Relaxed surfaces of Li5GeAs3 (C2/c)

Miller indices refer to the conventional cell with roughly a = 13.5 Å, b = 6.1 Å, c = 8.7 Å, beta = 108.7°. A slab's termination, or an adsorbate's site, needn't be the most stable one. Unless it was free, the lattice is the bulk crystal's, which may come from another functional.

A (11-2) slab (18 As, 6 Ge and 30 Li atoms), relaxed in r2SCAN+rVV10 with the first 18 atoms held:
54
Lattice="7.3052 0 0 -0.0879 12.7751 0 0 0 22.9628" pbc="T T F"
Li 4.807 12.764 10.519
Li 1.199 2.055 10.571
Li 1.183 6.286 10.613
Li 1.136 10.576 10.607
Ge 4.799 4.247 10.655
Li 4.79 8.356 10.668
As 2.499 4.158 11.359
As 6.062 2.053 11.481
As 6.036 6.151 11.452
As 2.365 8.44 11.481
As 6 10.73 11.511
As 2.231 12.722 11.604
Li -0.059 8.524 12.295
Ge -0.068 12.633 12.308
Li 3.62 2.051 12.392
Li 7.229 4.116 12.443
Li 3.594 6.304 12.356
Li 3.548 10.595 12.35
Li 7.115 8.588 7.122
Li 3.612 10.642 7.096
Li 3.748 2.083 7.262
Li 7.21 4.137 7.345
Li 3.633 6.304 7.254
Ge -0.084 12.754 7.638
As 1.243 1.952 7.826
As 1.132 10.656 7.785
As 4.899 12.722 7.802
As 1.151 6.548 7.918
As 4.636 8.492 8.066
As 4.842 4.208 8.182
Li 6.07 2.105 8.935
Li 2.4 4.31 8.857
Li 6.032 6.379 8.914
Ge 2.411 8.34 8.875
Li 5.934 10.576 8.947
Li 2.387 12.692 8.972
Li 6.054 2.001 14.028
Li 2.344 4.188 13.991
Li 6.101 6.305 14.015
Li 6.004 10.501 14.048
Ge 2.32 8.54 14.088
Li 2.331 12.571 14.106
As 7.194 12.673 14.781
As 0.095 8.388 14.897
As 3.58 10.333 15.044
As 3.576 2.153 15.137
As 7.137 4.158 15.161
As 3.599 6.224 15.177
Ge 4.815 4.127 15.325
Li 4.826 12.743 15.618
Li 1.07 2.023 15.701
Li 1.097 10.577 15.709
Li 4.921 8.293 15.841
Li 1.118 6.238 15.866

A (421) slab (36 As, 12 Ge and 60 Li atoms), relaxed in r2SCAN+rVV10 with the first 42 atoms held:
108
Lattice="12.7563 0 0 -0.165 12.7744 0 0 0 25.9687" pbc="T T F"
Li 5.565 6.441 10.945
Li 12.026 4.259 11.027
Li 11.956 8.549 11.037
Li 12.108 0.006 11.051
Li 5.717 2.035 11.068
Ge 5.583 10.7 11.077
As 10.601 2.102 11.368
As 10.587 6.385 11.524
As 10.573 10.668 11.68
Ge 2.834 2.071 11.971
Li 9.218 4.221 12.01
Li 9.148 8.511 12.021
Li 2.701 10.736 11.98
Li 9.065 12.764 11.997
Li 2.852 6.33 12.103
As 1.49 0.158 12.541
As 1.414 4.256 12.523
As 1.339 8.353 12.505
Li -0.023 2.181 12.943
Li 6.438 0 13.025
Li 6.368 4.29 13.036
Li 6.355 8.521 13.049
Ge -0.005 6.441 13.075
Li -0.037 10.55 13.067
As 4.848 10.617 13.366
As 4.998 2.126 13.522
As 4.984 6.409 13.678
Li 3.559 4.252 14.019
Li 9.869 6.477 13.978
Li 3.477 8.505 13.995
Ge 9.837 10.586 13.969
Li 3.464 12.736 14.009
Li 10.02 2.071 14.101
As 8.506 4.094 14.503
As 8.493 8.673 14.54
As 8.417 12.771 14.522
Li 6.979 10.696 14.942
Li 0.779 0.031 15.034
Li 0.767 4.262 15.048
Li 0.684 8.515 15.024
Ge 7.163 2.181 15.074
Li 7.131 6.29 15.065
Li 10.664 4.271 6.901
Li 10.456 12.464 6.922
Li 10.339 8.598 7.051
As 9.479 2.06 7.472
As 8.847 10.549 7.477
As 9.164 6.311 7.589
Li 7.989 4.127 7.999
Li 1.382 6.379 8.008
Li 7.755 8.347 7.951
Li 1.364 2.004 8.181
Li 8.108 12.748 8.186
As 12.642 8.508 8.298
Li 6.408 10.582 8.302
As -0.046 12.529 8.327
As -0.025 4.13 8.422
Ge 1.086 10.502 8.381
Ge 4.776 8.237 8.493
Li 11.027 10.566 8.892
Li 11.333 6.27 9.035
Ge 11.086 2.554 9.093
Li 4.74 0.046 9.203
Li 4.832 4.327 9.244
As 3.457 10.458 9.363
As 3.491 6.455 9.511
As 3.505 2.169 9.656
Ge 8.609 6.175 9.888
Li 2.056 0.034 10.04
Li 8.449 2.178 9.978
Li 2.003 4.25 10.027
Li 1.792 8.274 9.98
Li 8.486 10.588 10.048
As 7.086 4.378 10.439
As 6.72 8.597 10.437
As 6.816 12.64 10.385
Li 4.033 8.517 11.256
As 11.998 6.387 15.433
As 12.162 2.064 15.631
As 12.121 10.659 15.709
Li 10.787 4.169 15.81
Li 10.742 8.604 15.803
Li 4.286 2.24 15.965
Ge 4.567 6.021 15.991
Li 4.336 10.672 16.046
Li 10.542 12.645 15.96
As 2.926 4.434 16.644
As 2.818 8.647 16.665
Ge 1.624 10.677 16.672
As 2.777 12.713 16.667
Li 9.519 6.097 16.835
Li 7.479 8.585 16.837
Li 1.425 6.489 16.891
Li 7.868 0.069 16.991
Li 7.767 4.11 17.04
Li 1.532 2.095 17.072
As 6.38 2.084 17.391
Ge 10.75 2.135 17.535
As 6.366 6.35 17.538
As 6.432 10.692 17.756
Li 4.976 12.761 17.945
Li 5.057 4.187 18.071
Li 4.984 8.481 18.075
Li 11.474 11.067 18.139
As 8.754 10.694 18.183
As 10.012 4.078 18.485
As 9.944 0.092 18.826
Li 8.364 2.161 19.043

A (110) slab (24 As, 8 Ge and 40 Li atoms), relaxed in r2SCAN+rVV10 with the first 28 atoms held:
72
Lattice="8.5741 0 0 4.1804 13.9996 0 0 0 24.9121" pbc="T T F"
As 8.48 6.399 10.496
As 10.571 13.399 10.496
As 4.193 6.512 10.732
As 6.284 13.511 10.732
Ge 2.144 1.899 11.028
Ge 4.234 8.899 11.028
Li 6.431 1.935 11.103
Li 8.521 8.935 11.103
Li 4.331 0.016 11.977
Li 8.5 0.069 11.955
Li 6.421 7.016 11.977
Li 10.591 7.069 11.955
As 4.287 2.578 12.456
As 8.574 2.578 12.456
As 6.377 9.577 12.456
As 10.664 9.577 12.456
Li 4.243 5.14 12.935
Li 6.334 12.139 12.935
Li 8.648 5.086 12.957
Li 10.738 12.086 12.957
Li 2.144 3.22 13.809
Li 4.234 10.22 13.809
Ge 6.431 3.256 13.884
Ge 8.521 10.256 13.884
As 6.471 5.644 14.18
As 8.561 12.643 14.18
As 2.184 5.756 14.417
As 4.274 12.756 14.417
As 11.49 13.814 6.65
As 8.982 13.931 6.866
Li 10.252 11.53 7.332
Li 4.354 2.544 7.404
Li 8.448 2.261 7.538
Li 2.595 0.574 8.452
Li 3.571 7.773 8.492
Ge 6.271 0.813 8.609
As 6.418 3.202 8.689
As 8.524 10.017 8.697
As 2.121 3 8.824
Ge 9.535 7.892 8.807
As 4.396 10.072 8.951
Li 6.556 8.453 9.2
Li 4.126 12.706 9.221
Li 8.489 12.639 9.32
Li 2.066 5.492 9.475
Li 6.3 5.481 9.655
Li 4.274 3.637 10.112
Li 8.531 3.752 10.107
Li 10.673 10.737 10.149
Li 6.436 10.929 10.263
Li 4.228 1.226 14.65
Li 8.566 1.419 14.763
Li 10.707 8.403 14.805
Li 6.39 8.518 14.8
Li 4.364 6.674 15.257
Li 8.598 6.663 15.437
Li 6.356 13.516 15.592
Li 4.108 3.702 15.712
Li 10.719 13.448 15.691
As 6.269 2.083 15.961
Ge 9.703 4.264 16.105
As 8.543 9.155 16.088
As 2.14 2.138 16.215
As 4.247 8.954 16.224
Ge 4.393 11.342 16.303
Li 7.093 4.382 16.42
Li 8.069 11.581 16.46
Li 10.79 9.894 17.374
Li 6.31 9.611 17.508
Li 0.412 0.625 17.58
As 5.862 12.224 18.046
As 11.929 12.341 18.262

A (310) slab (18 As, 6 Ge and 30 Li atoms), relaxed in r2SCAN+rVV10 with the first 18 atoms held:
54
Lattice="8.5741 0 0 2.0902 11.0078 0 0 0 22.7771" pbc="T T F"
Li 0.044 0.043 10.544
Li 4.213 0.073 10.495
Ge 2.144 3.623 10.48
Li 6.431 3.691 10.528
Li 4.243 7.383 10.542
Li 8.648 7.347 10.588
As 6.39 1.186 11.25
As 2.103 1.4 11.4
As 4.287 4.917 11.389
As 8.574 4.917 11.389
As 6.471 8.435 11.377
As 2.184 8.649 11.528
Li 4.331 2.452 12.235
Li 8.5 2.488 12.189
Li 2.144 6.144 12.249
Li 8.53 9.792 12.233
Ge 6.431 6.212 12.297
Li 4.361 9.762 12.282
Li 6.46 6.261 7.013
Li 8.706 2.475 7.147
Li 8.485 9.665 7.09
Li 4.196 2.444 7.174
Li 2.034 6.165 7.25
Ge 4.25 9.714 7.662
As 2.118 10.992 7.73
As 6.456 3.417 7.837
As 4.221 7.401 7.835
As 6.315 10.985 7.768
As 8.516 7.283 7.922
As 2.172 3.752 8.085
Li 2.13 1.284 8.812
Li 4.391 4.826 8.836
Li 8.497 4.898 8.788
Li 6.506 8.448 8.828
Li 1.959 8.518 8.764
Ge 6.477 1.259 8.885
Li 2.068 1.387 13.949
Li 4.183 5.009 13.941
Ge 2.097 8.576 13.892
Li 6.615 1.317 14.013
Li 8.651 4.937 13.989
Li 6.444 8.551 13.965
As 6.402 6.083 14.692
As 4.353 2.434 14.942
As 8.632 2.552 14.856
As 2.118 6.417 14.94
As 4.349 9.858 15.009
As 8.547 9.85 15.047
Ge 4.324 0.121 15.115
Li 6.54 3.67 15.528
Li 4.378 7.391 15.603
Li 8.442 7.36 15.63
Li 0.089 0.17 15.687
Li 2.114 3.574 15.764

A (11-1) slab (36 As, 12 Ge and 60 Li atoms), relaxed in r2SCAN+rVV10 with the first 42 atoms held:
108
Lattice="9.5414 0 0 -3.6476 14.1478 0 0 0 28.5411" pbc="T T F"
Li -0.037 1.272 11.861
As 1.891 3.038 11.858
Li 3.819 4.805 11.855
Li -1.861 8.346 11.861
As 0.067 10.112 11.858
Li 1.995 11.879 11.855
Li 6.729 1.765 12.6
Li 1.063 5.329 12.643
Li 4.905 8.838 12.6
Li -0.76 12.402 12.643
As 4.841 0.045 12.75
As 3.017 7.119 12.75
Li 7.64 5.816 13.428
Li 5.816 12.89 13.428
Li 3.8 2.309 13.476
Li 1.976 9.383 13.476
As 5.652 4.146 13.589
As 3.828 11.22 13.589
Ge 4.741 6.286 14.207
Ge 2.917 13.36 14.207
As 8.519 1.02 14.271
Ge 0.932 2.829 14.334
As 6.695 8.094 14.271
Ge -0.892 9.903 14.334
As 0.021 4.968 14.952
As -1.803 12.042 14.952
Li 7.574 3.299 15.113
Li 1.873 6.806 15.065
Li 5.751 10.373 15.113
Li 0.049 13.88 15.065
As 2.656 1.996 15.791
As 0.833 9.07 15.791
Li 0.768 0.276 15.941
Li 4.61 3.786 15.898
Li -1.056 7.35 15.941
Li 2.786 10.86 15.898
Li 7.534 0.769 16.68
Li 1.854 4.31 16.686
As 3.782 6.077 16.683
Li 5.71 7.843 16.68
Li 0.03 11.384 16.686
As 1.958 13.15 16.683
Li 1.957 1.613 7.088
As 5.821 14.014 7.145
Li 1.192 12.953 7.706
Li 8.844 2.308 7.774
As 1.299 4.004 7.847
Li 2.95 6.003 7.772
As -0.739 11.247 7.811
Li 6.066 11.605 8.214
Li -1.118 8.827 8.483
As 1.643 8.135 8.616
Li 3.73 9.578 8.616
Li 5.687 2.797 8.715
Li 0.211 6.103 8.743
Li -1.602 13.459 8.712
As 3.852 1.086 8.789
Ge 1.108 10.441 9.05
As 4.866 5.152 9.251
As 2.974 11.941 9.269
Ge 8.95 0.113 9.378
Ge 2.706 3.035 9.47
Ge 6.504 6.733 9.857
As 5.925 9.023 9.886
As 7.658 1.976 10.105
Li -0.03 3.736 10.225
Li 5.807 0.135 10.254
Li 3.702 7.335 10.261
Li -1.697 10.918 10.275
As -1.057 6.029 10.934
As -2.901 13.084 10.973
Li 2.779 0.689 11.13
Li 6.613 4.251 11.14
Li 0.884 7.885 11.059
Li 4.696 11.442 11.097
Li 4.718 1.351 17.411
Li -0.847 4.746 17.444
Li -2.763 11.938 17.401
Li 2.966 8.304 17.483
As 6.75 3.105 17.568
As 4.907 10.16 17.607
Li 1.69 1.905 18.287
Li 5.547 5.27 18.266
Li 0.147 8.853 18.28
Li 3.879 12.453 18.317
As 9.381 0.065 18.437
As 7.466 7.165 18.655
Ge 6.887 9.455 18.684
Ge 1.143 13.154 19.071
Ge 8.089 1.928 19.163
As 0.876 4.248 19.272
As -1.017 11.037 19.29
Ge 2.742 5.748 19.491
As 3.645 0.955 19.752
Li 5.452 2.73 19.829
Li 3.638 10.085 19.798
Li -1.837 13.392 19.826
Li 0.119 6.611 19.925
As 2.206 8.054 19.925
Li 4.968 7.362 20.058
Li 7.325 4.584 20.327
As 4.589 4.942 20.73
As 2.55 12.185 20.694
Li 2.658 3.236 20.835
Li 0.9 10.186 20.769
Li 4.547 13.881 20.767
As 7.57 2.175 21.396
Li 5.54 0.427 21.453

A (421) slab (36 As, 12 Ge and 60 Li atoms), relaxed in r2SCAN+rVV10 with the first 42 atoms held:
108
Lattice="12.7563 0 0 -0.165 12.7744 0 0 0 26.0613" pbc="T T F"
Li 5.565 6.441 10.945
Li 12.026 4.259 11.027
Li 11.956 8.549 11.037
Li 12.108 0.006 11.051
Li 5.717 2.035 11.068
Ge 5.583 10.7 11.077
As 10.601 2.102 11.368
As 10.587 6.385 11.524
As 10.573 10.668 11.68
Ge 2.834 2.071 11.971
Li 9.218 4.221 12.01
Li 9.148 8.511 12.021
Li 2.701 10.736 11.98
Li 9.065 12.764 11.997
Li 2.852 6.33 12.103
As 1.49 0.158 12.541
As 1.414 4.256 12.523
As 1.339 8.353 12.505
Li -0.023 2.181 12.943
Li 6.438 0 13.025
Li 6.368 4.29 13.036
Li 6.355 8.521 13.049
Ge -0.005 6.441 13.075
Li -0.037 10.55 13.067
As 4.848 10.617 13.366
As 4.998 2.126 13.522
As 4.984 6.409 13.678
Li 3.559 4.252 14.019
Li 9.869 6.477 13.978
Li 3.477 8.505 13.995
Ge 9.837 10.586 13.969
Li 3.464 12.736 14.009
Li 10.02 2.071 14.101
As 8.506 4.094 14.503
As 8.493 8.673 14.54
As 8.417 12.771 14.522
Li 6.979 10.696 14.942
Li 0.779 0.031 15.034
Li 0.767 4.262 15.048
Li 0.684 8.515 15.024
Ge 7.163 2.181 15.074
Li 7.131 6.29 15.065
Li 10.466 12.454 6.915
Li 10.38 8.595 7.007
As 9.482 1.99 7.49
As 8.861 10.508 7.487
As 9.231 6.32 7.629
Li 8.143 4.087 7.912
Li 1.371 6.329 7.959
Li 7.765 8.327 8.033
Li 1.359 2.007 8.187
Li 8.142 12.698 8.24
As -0.103 8.494 8.299
Li 6.407 10.564 8.266
As -0.035 12.512 8.338
Ge 1.07 10.491 8.419
As 0.026 4.121 8.482
Ge 4.766 8.231 8.487
Li 11.026 10.55 8.9
Li 11.387 6.196 9.008
Ge 11.047 2.653 9.055
Li 4.744 0.033 9.184
Li 4.85 4.327 9.192
As 3.463 10.445 9.374
As 3.49 6.44 9.505
As 3.522 2.161 9.662
Ge 8.677 6.092 9.857
Li 2.059 0.034 10.043
Li 8.458 2.165 9.973
Li 1.786 8.232 9.974
Li 2.033 4.236 10.056
Li 8.483 10.573 10.053
As 7.092 4.385 10.424
As 6.676 8.626 10.444
As 6.808 12.63 10.383
Li 4.032 8.507 11.253
As 11.985 6.376 15.541
As 12.213 2.131 15.729
Li 10.681 4.143 15.664
As 12.118 10.665 15.706
Li 10.713 8.625 15.855
Li 4.312 2.244 15.967
Ge 4.484 6.139 16.008
Li 4.375 10.669 16.026
Li 10.524 12.631 15.97
As 2.823 12.679 16.631
As 2.858 4.422 16.67
Li 1.551 6.58 16.749
As 2.892 8.651 16.656
Ge 1.62 10.668 16.689
Li 9.535 6.113 16.822
Li 7.473 8.604 16.833
Li 7.868 0.051 17.002
Li 1.664 2.01 17.024
Li 7.753 4.148 17.043
As 6.397 2.107 17.407
Li 12.45 4.442 17.499
As 6.326 6.366 17.536
Ge 10.685 2.077 17.556
As 6.424 10.695 17.755
Li 5.036 4.206 18.044
Li 4.994 12.767 17.952
Li 5.012 8.519 18.134
Li 11.373 11.007 18.126
As 8.733 10.676 18.293
As 10.073 4.103 18.502
As 9.9 0.091 18.886
Li 8.353 2.194 19.074

A (210) slab (30 As, 10 Ge and 50 Li atoms), relaxed in r2SCAN+rVV10 with the first 32 atoms held:
90
Lattice="8.5741 0 0 4.1804 17.4427 0 0 0 25.6312" pbc="T T F"
As 10.571 13.812 10.852
As 6.284 13.993 11.042
Li 10.621 11.264 11.341
Li 8.648 2.54 11.422
Li 4.243 2.584 11.385
Li 6.451 11.224 11.384
As 0 0 11.727
As 4.287 0 11.727
Li 4.107 14.903 12.031
Li 2.134 6.179 12.112
Li 6.304 6.219 12.07
Li 8.511 14.859 12.069
As 6.471 3.45 12.411
As 2.184 3.631 12.601
Li 2.144 1.032 12.813
Ge 4.234 9.701 12.758
Li 8.521 9.759 12.818
Ge 6.431 1.089 12.873
As 8.48 7.16 13.03
As 4.193 7.34 13.22
Li 8.53 4.611 13.519
Li 4.361 4.572 13.561
Li 10.738 13.33 13.6
Li 6.334 13.374 13.562
As 6.377 10.79 13.904
As 10.664 10.79 13.904
Li 6.421 8.207 14.246
Li 2.017 8.251 14.209
Li 8.394 17.009 14.248
Li 4.224 16.969 14.29
As 8.561 14.24 14.589
As 4.274 14.421 14.779
Li 4.183 15.948 6.912
Li 8.476 15.981 7.199
As 3.873 13.338 7.295
Li 6.502 2.14 7.789
Li 2.053 2.026 7.912
As 10.618 16.85 8.009
As 6.358 16.877 8.19
Li 8.486 5.529 8.438
Li 5.807 14.429 8.567
Ge 11.094 14.586 8.645
As 4.237 3.162 8.743
As 8.563 3.043 8.814
Ge 4.26 5.46 9.026
Li 4.356 0.48 9.228
Li 8.531 0.523 9.167
Li 2.237 9.328 9.153
As 2.108 6.738 9.33
Li 6.282 9.229 9.256
As 6.301 6.684 9.38
Li 6.532 3.998 9.913
Li 1.979 4.089 9.862
Li 4.164 12.731 9.906
Li 8.427 12.8 10.007
As 8.55 10.034 10.124
As 4.265 10.298 10.454
Ge 6.355 16.375 10.572
Ge 8.627 7.712 10.73
Li 4.209 7.757 10.662
Li 10.586 16.456 10.651
Ge 1.978 3.095 14.881
Li 6.47 3.027 14.971
Li 4.224 11.768 14.973
Ge 8.552 11.853 15.061
As 6.403 0.472 15.195
As 2.118 0.815 15.508
Li 10.646 15.403 15.509
Li 4.157 6.794 15.714
Li 8.707 6.715 15.764
Li 6.351 15.594 15.858
As 4.416 4.119 16.252
As 8.574 4.052 16.31
Li 4.389 1.585 16.359
Li 10.738 10.21 16.411
Li 6.339 10.352 16.437
Li 8.437 1.474 16.472
Ge 6.419 5.355 16.595
As 2.136 7.725 16.834
As 6.461 7.645 16.884
Ge 4.744 13.621 16.981
Li 8.032 13.8 17.064
Li 2.214 5.248 17.192
As 8.513 11.34 17.439
As 4.239 11.359 17.6
Li 8.65 8.761 17.717
Li 4.21 8.632 17.849
Li 10.656 12.167 18.417
As 6.086 14.853 18.361
Li 6.37 12.267 18.734
